Relaxed structures from a DFT study of SiHF adsorbed on Si-terminated TaSi2(10-12)

They can include metastable forms and reference structures, such as a clean host or a free molecule. Learned potentials proposed many of the starting structures, and made any amorphous part.

A slab (FHSi61Ta27), relaxed in rev-vdW-DF2 with the first 45 atoms held:
90
Lattice="14.3049 0 0 -4.6427 10.6756 0 0 0 22.5" pbc="T T F"
Si 10.787 1.638 6
Si 6.519 2.264 6.038
Si -0.298 5.197 6
Si 9.74 5.822 6.038
Si 2.923 8.755 6
Si -1.344 9.381 6.038
Si 13.721 0.529 6.488
Si 2.636 4.087 6.488
Si 5.857 7.646 6.488
Ta 8.317 0.564 6.88
Si 4.068 1.101 6.86
Ta 11.538 4.123 6.88
Si 7.289 4.66 6.86
Ta 0.454 7.681 6.88
Si 10.509 8.218 6.86
Ta 0.257 3.004 7.31
Ta 3.478 6.563 7.31
Ta 6.698 10.121 7.31
Ta 1.67 0.107 7.74
Ta 4.891 3.665 7.74
Ta 8.112 7.224 7.74
Si 9.069 3.049 7.759
Si -2.015 6.607 7.759
Si 1.205 10.166 7.759
Si 12.182 1.921 8.132
Si 1.098 5.48 8.132
Si 4.319 9.038 8.132
Si 6.761 2.045 8.581
Si 2.493 2.671 8.62
Si 9.981 5.604 8.581
Si 5.714 6.229 8.62
Si -1.103 9.162 8.581
Si 8.935 9.788 8.62
Si 9.695 0.936 9.069
Si -1.389 4.494 9.069
Si 1.831 8.053 9.069
Si 0.042 1.508 9.442
Si 3.263 5.067 9.442
Si 6.483 8.625 9.442
Ta 4.291 0.971 9.461
Ta 7.512 4.53 9.461
Ta 10.733 8.088 9.461
Ta 10.536 3.411 9.891
Ta -0.548 6.97 9.891
Ta 2.672 10.528 9.891
Ta 11.953 0.511 10.299
Si 5.039 3.436 10.301
Ta 0.86 4.068 10.291
Ta 4.079 7.618 10.313
Si -2.815 10.556 10.313
Si 8.279 7.012 10.363
Si 8.189 2.324 10.691
Si 11.407 5.872 10.691
Si 0.319 9.443 10.694
Si 12.772 3.07 11.162
Si 5.985 6.027 11.163
Si 1.699 6.621 11.158
Si 9.174 9.575 11.216
Si 4.916 10.194 11.176
Si 2.693 2.456 11.258
Si 5.647 1.343 11.714
Si 8.852 4.927 11.725
Si -2.192 8.466 11.712
Ta 0.28 1.404 12.034
Ta 3.523 4.951 12.042
Ta 6.719 8.514 12.045
Si 10.394 1.93 12.216
Si -0.673 5.47 12.2
Si 2.522 9.061 12.19
Ta 3.325 0.224 12.384
Ta 6.52 3.744 12.36
Ta 9.838 7.368 12.425
Ta 7.918 0.909 12.83
Ta 11.129 4.489 12.843
Ta 0.07 8.03 12.84
Si 12.18 0.319 12.928
Si 1.144 3.846 12.933
Si 4.332 7.403 12.964
Si 4.146 2.626 13.244
Si -3.687 9.791 13.224
Si 12.814 2.713 13.579
Si 8.861 3.296 13.615
Si 6.288 6.035 13.573
Si 1.761 6.264 13.569
Si -2.145 6.859 13.634
Si 4.898 9.764 13.605
Si 1.003 10.427 13.62
H 9.181 6.677 14.145
Si 7.935 7.712 14.161
F 7.949 8.232 15.688

A slab (FHSi61Ta27), relaxed in rev-vdW-DF2 with the first 45 atoms held:
90
Lattice="14.3049 0 0 -4.6427 10.6756 0 0 0 22.5" pbc="T T F"
Si 10.787 1.638 6
Si 6.519 2.264 6.038
Si -0.298 5.197 6
Si 9.74 5.822 6.038
Si 2.923 8.755 6
Si -1.344 9.381 6.038
Si 13.721 0.529 6.488
Si 2.636 4.087 6.488
Si 5.857 7.646 6.488
Ta 8.317 0.564 6.88
Si 4.068 1.101 6.86
Ta 11.538 4.123 6.88
Si 7.289 4.66 6.86
Ta 0.454 7.681 6.88
Si 10.509 8.218 6.86
Ta 0.257 3.004 7.31
Ta 3.478 6.563 7.31
Ta 6.698 10.121 7.31
Ta 1.67 0.107 7.74
Ta 4.891 3.665 7.74
Ta 8.112 7.224 7.74
Si 9.069 3.049 7.759
Si -2.015 6.607 7.759
Si 1.205 10.166 7.759
Si 12.182 1.921 8.132
Si 1.098 5.48 8.132
Si 4.319 9.038 8.132
Si 6.761 2.045 8.581
Si 2.493 2.671 8.62
Si 9.981 5.604 8.581
Si 5.714 6.229 8.62
Si -1.103 9.162 8.581
Si 8.935 9.788 8.62
Si 9.695 0.936 9.069
Si -1.389 4.494 9.069
Si 1.831 8.053 9.069
Si 0.042 1.508 9.442
Si 3.263 5.067 9.442
Si 6.483 8.625 9.442
Ta 4.291 0.971 9.461
Ta 7.512 4.53 9.461
Ta 10.733 8.088 9.461
Ta 10.536 3.411 9.891
Ta -0.548 6.97 9.891
Ta 2.672 10.528 9.891
Ta 11.948 0.513 10.304
Si 5.047 3.457 10.319
Ta 0.863 4.077 10.299
Si 8.27 6.995 10.318
Ta 4.086 7.628 10.301
Si -2.828 10.553 10.303
Si 8.173 2.327 10.716
Si 11.399 5.884 10.693
Si 0.315 9.436 10.697
Si 2.696 2.449 11.209
Si 12.783 3.078 11.162
Si 5.906 5.996 11.24
Si 1.691 6.628 11.171
Si 4.917 10.189 11.161
Si 9.142 9.57 11.259
Si 5.649 1.353 11.643
Si 8.877 4.887 11.74
Si -2.215 8.474 11.714
Ta 0.293 1.403 12.019
Ta 3.502 4.966 12.029
Ta 6.717 8.532 12.026
Si 10.417 1.899 12.16
Si -0.682 5.478 12.203
Si 2.563 9.027 12.218
Ta 3.307 0.239 12.361
Ta 9.777 7.338 12.393
Ta 6.546 3.781 12.474
Ta 11.154 4.469 12.833
Ta 0.045 8.013 12.842
Si 12.219 0.277 12.949
Ta 7.896 0.925 12.868
Si 1.11 3.819 12.948
Si 4.345 7.358 12.961
Si 7.397 6.298 13.17
Si -3.713 9.788 13.242
Si 4.076 2.697 13.267
Si 12.8 2.655 13.569
Si 9.01 3.239 13.649
Si 1.661 6.185 13.581
Si -2.204 6.87 13.625
Si 4.876 9.741 13.573
Si 0.952 10.384 13.552
H 6.482 3.896 14.347
Si 6.16 2.158 14.458
F 6.174 2.236 16.07

A slab (FHSi61Ta27), relaxed in rev-vdW-DF2 with the first 45 atoms held:
90
Lattice="14.3049 0 0 -4.6427 10.6756 0 0 0 22.5" pbc="T T F"
Si 10.787 1.638 6
Si 6.519 2.264 6.038
Si -0.298 5.197 6
Si 9.74 5.822 6.038
Si 2.923 8.755 6
Si -1.344 9.381 6.038
Si 13.721 0.529 6.488
Si 2.636 4.087 6.488
Si 5.857 7.646 6.488
Ta 8.317 0.564 6.88
Si 4.068 1.101 6.86
Ta 11.538 4.123 6.88
Si 7.289 4.66 6.86
Ta 0.454 7.681 6.88
Si 10.509 8.218 6.86
Ta 0.257 3.004 7.31
Ta 3.478 6.563 7.31
Ta 6.698 10.121 7.31
Ta 1.67 0.107 7.74
Ta 4.891 3.665 7.74
Ta 8.112 7.224 7.74
Si 9.069 3.049 7.759
Si -2.015 6.607 7.759
Si 1.205 10.166 7.759
Si 12.182 1.921 8.132
Si 1.098 5.48 8.132
Si 4.319 9.038 8.132
Si 6.761 2.045 8.581
Si 2.493 2.671 8.62
Si 9.981 5.604 8.581
Si 5.714 6.229 8.62
Si -1.103 9.162 8.581
Si 8.935 9.788 8.62
Si 9.695 0.936 9.069
Si -1.389 4.494 9.069
Si 1.831 8.053 9.069
Si 0.042 1.508 9.442
Si 3.263 5.067 9.442
Si 6.483 8.625 9.442
Ta 4.291 0.971 9.461
Ta 7.512 4.53 9.461
Ta 10.733 8.088 9.461
Ta 10.536 3.411 9.891
Ta -0.548 6.97 9.891
Ta 2.672 10.528 9.891
Ta 11.95 0.512 10.3
Si 5.037 3.441 10.306
Ta 0.862 4.078 10.305
Si 8.274 7.011 10.322
Ta 4.082 7.643 10.303
Si -2.819 10.566 10.31
Si 8.176 2.317 10.696
Si 11.399 5.883 10.729
Si 0.31 9.45 10.694
Si 12.783 3.072 11.159
Si 5.907 6.017 11.216
Si 1.693 6.637 11.162
Si 4.912 10.198 11.175
Si 2.699 2.464 11.256
Si 9.146 9.575 11.259
Si 8.899 4.898 11.641
Si 5.648 1.37 11.718
Si -2.208 8.489 11.683
Ta 0.287 1.4 12.031
Ta 3.51 4.971 12.022
Ta 6.722 8.527 12.019
Si 10.416 1.925 12.22
Si -0.687 5.489 12.213
Si 2.532 9.047 12.205
Ta 3.325 0.238 12.384
Ta 6.531 3.813 12.373
Ta 9.753 7.337 12.469
Ta 7.912 0.915 12.844
Ta 0.058 8.038 12.832
Si 12.2 0.236 12.947
Si 1.13 3.846 12.941
Ta 11.171 4.47 12.919
Si 4.32 7.388 12.95
Si 4.135 2.672 13.243
Si 7.367 6.281 13.226
Si -3.706 9.795 13.239
Si 12.794 2.595 13.56
Si 8.762 3.297 13.598
Si 1.705 6.23 13.571
Si -2.187 7.001 13.637
Si 4.872 9.744 13.583
Si 1 10.436 13.623
Si 9.471 5.58 14.481
H 11.14 4.954 14.725
F 9.356 5.821 16.073

A slab (FHSi61Ta27), relaxed in rev-vdW-DF2 with the first 45 atoms held:
90
Lattice="14.3049 0 0 -4.6427 10.6756 0 0 0 22.5" pbc="T T F"
Si 10.787 1.638 6
Si 6.519 2.264 6.038
Si -0.298 5.197 6
Si 9.74 5.822 6.038
Si 2.923 8.755 6
Si -1.344 9.381 6.038
Si 13.721 0.529 6.488
Si 2.636 4.087 6.488
Si 5.857 7.646 6.488
Ta 8.317 0.564 6.88
Si 4.068 1.101 6.86
Ta 11.538 4.123 6.88
Si 7.289 4.66 6.86
Ta 0.454 7.681 6.88
Si 10.509 8.218 6.86
Ta 0.257 3.004 7.31
Ta 3.478 6.563 7.31
Ta 6.698 10.121 7.31
Ta 1.67 0.107 7.74
Ta 4.891 3.665 7.74
Ta 8.112 7.224 7.74
Si 9.069 3.049 7.759
Si -2.015 6.607 7.759
Si 1.205 10.166 7.759
Si 12.182 1.921 8.132
Si 1.098 5.48 8.132
Si 4.319 9.038 8.132
Si 6.761 2.045 8.581
Si 2.493 2.671 8.62
Si 9.981 5.604 8.581
Si 5.714 6.229 8.62
Si -1.103 9.162 8.581
Si 8.935 9.788 8.62
Si 9.695 0.936 9.069
Si -1.389 4.494 9.069
Si 1.831 8.053 9.069
Si 0.042 1.508 9.442
Si 3.263 5.067 9.442
Si 6.483 8.625 9.442
Ta 4.291 0.971 9.461
Ta 7.512 4.53 9.461
Ta 10.733 8.088 9.461
Ta 10.536 3.411 9.891
Ta -0.548 6.97 9.891
Ta 2.672 10.528 9.891
Ta 11.943 0.515 10.297
Si 5.054 3.453 10.307
Ta 0.873 4.071 10.306
Si 8.268 7 10.307
Ta 4.086 7.618 10.286
Si -2.817 10.56 10.313
Si 8.176 2.323 10.689
Si 11.4 5.885 10.693
Si 0.309 9.43 10.691
Si 12.775 3.087 11.172
Si 5.929 6.022 11.249
Si 1.682 6.638 11.167
Si 9.132 9.561 11.218
Si 4.922 10.195 11.168
Si 2.696 2.446 11.318
Si 8.884 4.925 11.708
Si -2.226 8.472 11.723
Si 5.62 1.359 11.77
Ta 0.27 1.405 12.018
Ta 3.501 5.003 12.003
Ta 6.731 8.52 12.027
Si 10.406 1.916 12.195
Si -0.7 5.468 12.197
Si 2.579 9.011 12.17
Ta 3.284 0.186 12.447
Ta 6.577 3.795 12.358
Ta 9.768 7.34 12.379
Ta 7.922 0.909 12.823
Ta 11.134 4.473 12.833
Ta 0.054 8.025 12.828
Si 12.208 0.258 12.942
Si 4.361 7.371 12.931
Si 1.095 3.827 12.956
Si 7.378 6.22 13.241
Si -3.82 9.774 13.237
Si 4.246 2.909 13.301
Si 12.727 2.616 13.575
Si 8.876 3.299 13.605
Si 1.676 6.199 13.579
Si -2.2 6.867 13.625
Si 4.896 9.752 13.566
Si 1.034 10.358 13.675
H 2.799 0.437 14.3
Si 4.201 1.154 14.765
F 3.861 1.141 16.34

A slab (FHSi61Ta27), relaxed in rev-vdW-DF2 with the first 45 atoms held:
90
Lattice="14.3049 0 0 -4.6427 10.6756 0 0 0 22.5" pbc="T T F"
Si 10.787 1.638 6
Si 6.519 2.264 6.038
Si -0.298 5.197 6
Si 9.74 5.822 6.038
Si 2.923 8.755 6
Si -1.344 9.381 6.038
Si 13.721 0.529 6.488
Si 2.636 4.087 6.488
Si 5.857 7.646 6.488
Ta 8.317 0.564 6.88
Si 4.068 1.101 6.86
Ta 11.538 4.123 6.88
Si 7.289 4.66 6.86
Ta 0.454 7.681 6.88
Si 10.509 8.218 6.86
Ta 0.257 3.004 7.31
Ta 3.478 6.563 7.31
Ta 6.698 10.121 7.31
Ta 1.67 0.107 7.74
Ta 4.891 3.665 7.74
Ta 8.112 7.224 7.74
Si 9.069 3.049 7.759
Si -2.015 6.607 7.759
Si 1.205 10.166 7.759
Si 12.182 1.921 8.132
Si 1.098 5.48 8.132
Si 4.319 9.038 8.132
Si 6.761 2.045 8.581
Si 2.493 2.671 8.62
Si 9.981 5.604 8.581
Si 5.714 6.229 8.62
Si -1.103 9.162 8.581
Si 8.935 9.788 8.62
Si 9.695 0.936 9.069
Si -1.389 4.494 9.069
Si 1.831 8.053 9.069
Si 0.042 1.508 9.442
Si 3.263 5.067 9.442
Si 6.483 8.625 9.442
Ta 4.291 0.971 9.461
Ta 7.512 4.53 9.461
Ta 10.733 8.088 9.461
Ta 10.536 3.411 9.891
Ta -0.548 6.97 9.891
Ta 2.672 10.528 9.891
Ta 11.949 0.512 10.298
Si 5.041 3.447 10.323
Ta 0.863 4.075 10.303
Si 8.271 7.011 10.312
Ta 4.094 7.626 10.3
Si -2.818 10.563 10.313
Si 8.188 2.323 10.692
Si 11.393 5.881 10.699
Si 0.314 9.442 10.694
Si 2.699 2.454 11.242
Si 12.775 3.083 11.172
Si 1.686 6.645 11.173
Si 4.905 10.201 11.169
Si 5.937 6.004 11.307
Si 9.146 9.579 11.259
Si 5.644 1.356 11.71
Si -2.214 8.485 11.714
Si 8.828 4.926 11.775
Ta 0.287 1.413 12.024
Ta 3.492 4.976 12.019
Ta 6.72 8.547 12.016
Si 10.418 1.916 12.188
Si -0.68 5.482 12.206
Si 2.529 9.037 12.195
Ta 3.327 0.232 12.392
Ta 6.546 3.746 12.442
Ta 9.779 7.35 12.389
Ta 7.913 0.909 12.835
Ta 11.122 4.474 12.848
Ta 0.048 8.039 12.839
Si 12.217 0.267 12.943
Si 1.129 3.832 12.948
Si 4.323 7.391 12.943
Si 4.122 2.671 13.248
Si -3.719 9.786 13.249
Si 7.402 6.382 13.314
Si 12.767 2.653 13.574
Si 8.905 3.249 13.621
Si 1.682 6.212 13.58
Si -2.208 6.875 13.61
Si 4.895 9.758 13.578
Si 1.011 10.428 13.621
Si 6.472 4.755 14.835
F 5.101 5.296 15.538
H 7.399 4.59 15.999
